Relaxed structures: Fm-3m Li2S(111) on P63/mmc MnTe(0001)

2 cells of Li2S(111) on 2 of MnTe(0001), with [10-1] along [2-1-10]; the film is strained by +2.8% and +2.8% in the plane and −0.9% along its normal. The learned potential PET-MAD placed the film on the substrate, for up to three pairs of terminations. DFT then relaxed up to 6 Å on each side of the interface, with the rest of the substrate held and the rest of the film rigid, and the same atoms of each slab alone.

The interface (24 Li, 14 Mn, 12 S and 14 Te atoms), relaxed in r2SCAN+rVV10:
64
Lattice="-2.0563 3.5617 0 -6.169 -3.5617 0 0 0 57.6" pbc="T T F"
Te -4.399 -2.536 6.911
Mn -4.526 -0.231 8.458
Mn -5.954 -3.433 8.908
Te -2.032 -1.171 10.114
Te -6.174 -1.188 10.636
Mn -4.019 0.064 12.054
Mn -0.094 -0.051 12.185
Te -4.113 -2.374 13.858
Te -2.056 1.187 13.858
Mn -4.113 0 15.501
Mn 0 0 15.501
Te -6.169 -1.187 17.144
Te -2.056 -1.187 17.144
Mn -4.113 0 18.787
Mn 0 0 18.787
Te -4.113 -2.374 20.43
Te -2.056 1.187 20.43
Mn -4.113 0 22.072
Mn 0 0 22.072
Te -6.169 -1.187 23.715
Te -2.056 -1.187 23.715
Mn -4.041 0.047 25.343
Mn -0.102 -0.048 25.484
Te -4.112 -2.357 26.849
Te -2.096 1.177 27.347
Mn -4.317 -0.096 28.496
Mn -5.811 -3.297 28.924
Te -5.929 -0.988 30.422
Li -4.491 -0.029 33.191
Li -0.338 -0.002 33.233
S -2.414 1.174 33.825
S -4.466 -2.391 33.907
Li -6.519 -1.198 34.715
Li -2.419 -1.204 34.687
Li -4.469 -2.386 36.348
Li -2.419 1.174 36.314
S -6.533 -1.202 37.145
S -2.412 -1.196 37.133
Li -4.474 -0.012 37.939
Li -0.361 -0.012 37.939
Li -6.527 -1.199 39.582
Li -2.415 -1.199 39.582
S -4.472 -0.012 40.38
S -0.359 -0.012 40.38
Li -4.474 -2.386 41.177
Li -2.417 1.175 41.177
Li -4.471 -0.012 42.82
Li -0.358 -0.012 42.82
S -4.472 -2.386 43.618
S -2.415 1.175 43.618
Li -6.53 -1.199 44.414
Li -2.417 -1.199 44.414
Li -4.471 -2.386 46.058
Li -2.415 1.175 46.058
S -6.528 -1.199 46.839
S -2.416 -1.199 46.839
Li -4.474 -0.014 47.647
Li -0.362 -0.013 47.647
Li -6.527 -1.198 49.266
Li -2.414 -1.198 49.266
S -4.473 -0.012 50.09
S -0.36 -0.012 50.09
Li -4.475 -2.387 50.7
Li -2.418 1.174 50.7

The strained slab of Fm-3m Li2S(111) alone (24 Li and 12 S atoms), relaxed in r2SCAN+rVV10:
36
Lattice="-2.0563 3.5617 0 -6.169 -3.5617 0 0 0 30.72" pbc="T T F"
Li -4.473 -0.008 6.658
Li -0.36 -0.008 6.658
S -4.473 -2.383 7.27
S -2.417 1.179 7.27
Li -6.531 -1.196 8.094
Li -2.418 -1.196 8.094
Li -4.475 -2.385 9.712
Li -2.419 1.177 9.712
S -6.533 -1.198 10.522
S -2.42 -1.198 10.522
Li -4.478 -0.011 11.301
Li -0.366 -0.011 11.301
Li -6.532 -1.198 12.944
Li -2.419 -1.198 12.944
S -4.476 -0.011 13.742
S -0.364 -0.011 13.742
Li -4.478 -2.385 14.539
Li -2.422 1.176 14.539
Li -4.476 -0.011 16.182
Li -0.363 -0.011 16.182
S -4.476 -2.385 16.98
S -2.42 1.177 16.98
Li -6.535 -1.198 17.777
Li -2.422 -1.198 17.777
Li -4.476 -2.385 19.42
Li -2.419 1.176 19.42
S -6.533 -1.198 20.201
S -2.42 -1.198 20.201
Li -4.479 -0.012 21.009
Li -0.366 -0.012 21.009
Li -6.531 -1.197 22.628
Li -2.419 -1.197 22.628
S -4.478 -0.011 23.453
S -0.365 -0.011 23.453
Li -4.479 -2.386 24.062
Li -2.423 1.175 24.062
